Relaxed surfaces of CsSmCdTe3 (Cmcm)

Miller indices refer to the conventional cell with roughly a = 4.5 Å, b = 16.8 Å, c = 11.9 Å. A slab's termination, or an adsorbate's site, needn't be the most stable one. Unless it was free, the lattice is the bulk crystal's, which may come from another functional.

A (010) slab (8 Cd, 8 Cs, 8 Sm and 24 Te atoms), relaxed in r2SCAN+D3(BJ):
48
Lattice="9.0968 0 0 0 11.9139 0 0 0 33.2468" pbc="T T F"
Cs 6.78 2.978 8.486
Cs 0.046 8.935 8.638
Te 0.001 0.558 10.297
Te 4.542 0.555 10.323
Te 0.001 5.399 10.297
Te 4.542 5.402 10.323
Te 2.344 8.935 11.378
Te 6.763 8.935 11.355
Cd 0.055 2.978 11.713
Cd 4.485 2.978 11.697
Sm 2.287 5.962 12.44
Sm 6.809 5.965 12.445
Sm 2.287 11.909 12.44
Sm 6.809 11.906 12.445
Cd 9.093 8.935 13.061
Cd 4.563 8.935 13.191
Te 6.83 2.978 13.449
Te 2.265 2.978 13.517
Te 0.002 6.552 14.541
Te 0.002 11.319 14.541
Te 4.547 6.525 14.585
Te 4.547 11.346 14.585
Cs 4.574 2.978 16.565
Cs 9.069 2.978 16.56
Cs 2.249 8.935 16.682
Cs 6.85 8.935 16.687
Te 2.276 0.568 18.661
Te 6.821 0.595 18.706
Te 2.276 5.389 18.661
Te 6.821 5.362 18.706
Te 4.557 8.935 19.729
Te 9.09 8.935 19.798
Cd 2.26 2.978 20.056
Cd 6.826 2.978 20.185
Sm 0.014 0.008 20.802
Sm 4.535 0.005 20.806
Sm 0.014 5.949 20.802
Sm 4.535 5.952 20.806
Cd 2.337 8.935 21.55
Cd 6.768 8.935 21.534
Te 0.059 2.978 21.892
Te 4.479 2.978 21.869
Te 2.281 6.512 22.924
Te 6.822 6.515 22.95
Te 2.281 11.359 22.924
Te 6.822 11.356 22.95
Cs 6.777 2.978 24.608
Cs 0.043 8.935 24.761

A (130) slab (6 Cd, 6 Cs, 6 Sm and 18 Te atoms), relaxed in r2SCAN+D3(BJ) with the first 12 atoms held:
36
Lattice="10.8205 0 0 0 11.9139 0 0 0 26.127" pbc="T T F"
Cd 4.17 2.978 11.72
Cs 8.371 2.978 12.203
Te 1.372 2.978 12.377
Te 5.293 0.587 12.632
Te 5.293 5.37 12.632
Sm 2.217 0 13.064
Sm 2.217 5.957 13.064
Te 9.961 6.544 13.495
Te 9.961 11.327 13.495
Te 3.061 8.935 13.75
Cs 6.883 8.935 13.924
Cd 0.263 8.935 14.407
Cs 0.343 2.978 8.632
Cd 7.013 2.978 8.569
Te 4.192 2.978 8.809
Te 8.058 0.517 8.884
Te 8.058 5.44 8.884
Sm 5.141 0.001 9.707
Sm 5.141 5.956 9.707
Te 5.853 8.935 9.927
Te 2.039 6.508 9.965
Cs 9.741 8.935 10.015
Te 2.039 11.363 9.965
Cd 3.155 8.935 10.812
Cd 1.278 2.978 15.315
Cs 5.513 2.978 16.112
Te 2.394 0.551 16.162
Te 9.401 2.978 16.2
Te 2.394 5.406 16.162
Sm 10.113 5.958 16.42
Sm 10.113 11.912 16.42
Te 7.196 6.474 17.243
Te 7.196 11.397 17.243
Te 0.241 8.935 17.318
Cs 4.091 8.935 17.495
Cd 8.241 8.935 17.558

A (001) slab (4 Cd, 4 Cs, 4 Sm and 12 Te atoms), relaxed in r2SCAN+D3(BJ) with the first 6 atoms held:
24
Lattice="4.5484 0 0 0 16.7969 0 0 0 28.2939" pbc="T T F"
Te 0 1.088 14.147
Cs 2.274 4.164 14.147
Cd 0 7.729 14.147
Te 2.274 9.487 14.147
Cs 0 12.563 14.147
Cd 2.274 16.128 14.147
Te 2.274 7.344 7.966
Cd 0 8.803 8.473
Cs 0 4.227 8.655
Te 2.274 1.735 10.195
Te 0 10.55 10.562
Sm 2.274 8.451 11.127
Sm 0 0.006 11.287
Te 0 6.316 11.746
Te 2.274 14.636 11.777
Te 0 6.237 16.517
Te 2.274 14.715 16.548
Sm 2.274 8.405 17.007
Sm 0 0.053 17.167
Te 2.274 2.151 17.732
Te 0 10.133 18.099
Cs 2.274 12.625 19.639
Cd 2.274 0.404 19.821
Te 0 15.742 20.328

A (010) slab (12 Cd, 12 Cs, 12 Sm and 36 Te atoms), relaxed in r2SCAN+D3(BJ) with the first 28 atoms held:
72
Lattice="9.0968 0 0 0 11.9139 0 0 0 41.6453" pbc="T T F"
Cs 0 2.978 16.588
Cs 4.548 2.978 16.588
Cs 2.274 8.935 16.658
Cs 6.823 8.935 16.658
Te 2.274 0.587 18.707
Te 6.823 0.587 18.707
Te 2.274 5.37 18.707
Te 6.823 5.37 18.707
Te 0 8.935 19.734
Te 4.548 8.935 19.734
Cd 2.274 2.978 20.153
Cd 6.823 2.978 20.153
Sm 0 0 20.823
Sm 4.548 0 20.823
Sm 0 5.957 20.823
Sm 4.548 5.957 20.823
Cd 2.274 8.935 21.492
Cd 6.823 8.935 21.492
Te 0 2.978 21.911
Te 4.548 2.978 21.911
Te 2.274 6.544 22.938
Te 6.823 6.544 22.938
Te 2.274 11.327 22.938
Te 6.823 11.327 22.938
Cs 2.274 2.978 24.987
Cs 6.823 2.978 24.987
Cs 0 8.935 25.057
Cs 4.548 8.935 25.057
Cs 6.777 2.978 8.485
Cs 0.035 8.935 8.644
Te -0.001 0.561 10.295
Te 4.544 0.558 10.323
Te -0.001 5.396 10.295
Te 4.544 5.399 10.323
Te 2.344 8.935 11.374
Te 6.763 8.935 11.36
Cd 0.049 2.978 11.718
Cd 4.49 2.978 11.704
Sm 2.286 5.961 12.436
Sm 6.811 5.961 12.443
Sm 2.286 11.91 12.436
Sm 6.811 11.91 12.443
Cd 9.095 8.935 13.064
Cd 4.559 8.935 13.186
Te 2.265 2.978 13.515
Te 6.831 2.978 13.462
Te 0.003 6.55 14.54
Te 0.003 11.32 14.54
Te 4.545 6.521 14.579
Te 4.545 11.35 14.579
Te 4.552 0.564 27.067
Te 9.093 0.594 27.105
Te 4.552 5.393 27.067
Te 9.093 5.363 27.105
Te 6.832 8.935 28.13
Te 2.266 8.935 28.183
Cd 4.538 2.978 28.46
Cd 0.002 2.978 28.581
Sm 2.286 0.004 29.202
Sm 6.811 0.004 29.209
Sm 2.286 5.953 29.202
Sm 6.811 5.953 29.209
Cd 4.607 8.935 29.941
Cd 9.048 8.935 29.927
Te 2.334 2.978 30.285
Te 6.753 2.978 30.272
Te 4.553 6.515 31.323
Te 4.553 11.356 31.323
Te 0.001 6.518 31.35
Te 0.001 11.353 31.35
Cs 9.062 2.978 33.001
Cs 2.32 8.935 33.16
